Relaxed structures: Fm-3m Pd(111) on P-3m1 Ba5Nb4O15(0001)

13 cells of Pd(111) on 3 of Ba5Nb4O15(0001), with [3-41] along [1-100]; the film is strained by +0.9% and +0.9% in the plane and −0.7% along its normal. The learned potential PET-MAD placed the film on the substrate, for up to three pairs of terminations. DFT then relaxed up to 6 Å on each side of the interface, with the rest of the substrate held and the rest of the film rigid, and the same atoms of each slab alone.

The strained slab of Fm-3m Pd(111) alone (Pd78), relaxed in r2SCAN+rVV10:
78
Lattice="0 10.0268 0 -8.6835 -5.0134 0 0 0 25.6" pbc="T T F"
Pd -8.247 -3.256 7.257
Pd -5.576 -2.486 7.257
Pd -7.58 -0.558 7.258
Pd -4.908 0.213 7.258
Pd -2.235 0.983 7.258
Pd -6.91 2.14 7.257
Pd -4.24 2.912 7.259
Pd -1.569 3.684 7.257
Pd -6.246 4.84 7.258
Pd -3.572 5.612 7.259
Pd -0.899 6.383 7.258
Pd -2.904 8.311 7.258
Pd -0.231 9.082 7.259
Pd -7.137 -2.1 9.493
Pd -4.464 -1.33 9.493
Pd -1.791 -0.559 9.493
Pd -6.468 0.598 9.493
Pd -3.796 1.369 9.494
Pd -1.125 2.14 9.492
Pd -8.471 2.526 9.493
Pd -5.801 3.297 9.493
Pd -3.128 4.07 9.495
Pd -0.457 4.84 9.492
Pd -7.805 5.227 9.493
Pd -5.132 5.997 9.492
Pd -2.459 6.768 9.493
Pd -6.69 -3.643 11.697
Pd -6.023 -0.944 11.697
Pd -3.351 -0.173 11.697
Pd -0.68 0.599 11.698
Pd -8.026 0.985 11.697
Pd -5.355 1.755 11.697
Pd -2.684 2.527 11.698
Pd -0.011 3.298 11.697
Pd -7.36 3.685 11.697
Pd -4.689 4.454 11.697
Pd -2.013 5.227 11.698
Pd -4.018 7.153 11.697
Pd -1.347 7.926 11.697
Pd -8.249 -3.257 13.903
Pd -5.577 -2.486 13.903
Pd -7.581 -0.557 13.903
Pd -4.909 0.214 13.903
Pd -2.237 0.985 13.903
Pd -6.913 2.142 13.903
Pd -4.241 2.913 13.903
Pd -1.569 3.685 13.903
Pd -6.245 4.842 13.903
Pd -3.573 5.613 13.903
Pd -0.901 6.384 13.903
Pd -2.905 8.313 13.903
Pd -0.233 9.084 13.903
Pd -7.134 -2.102 16.109
Pd -4.462 -1.33 16.109
Pd -1.79 -0.559 16.109
Pd -6.466 0.598 16.109
Pd -3.794 1.369 16.109
Pd -1.122 2.141 16.109
Pd -8.47 2.526 16.109
Pd -5.798 3.298 16.109
Pd -3.126 4.069 16.109
Pd -0.454 4.84 16.109
Pd -7.802 5.226 16.109
Pd -5.13 5.997 16.109
Pd -2.458 6.768 16.109
Pd -6.692 -3.644 18.343
Pd -6.024 -0.945 18.343
Pd -3.352 -0.174 18.343
Pd -0.68 0.598 18.343
Pd -8.028 0.983 18.343
Pd -5.356 1.755 18.343
Pd -2.684 2.526 18.343
Pd -0.012 3.297 18.343
Pd -7.36 3.683 18.343
Pd -4.688 4.454 18.343
Pd -2.016 5.226 18.343
Pd -4.02 7.154 18.343
Pd -1.348 7.925 18.343
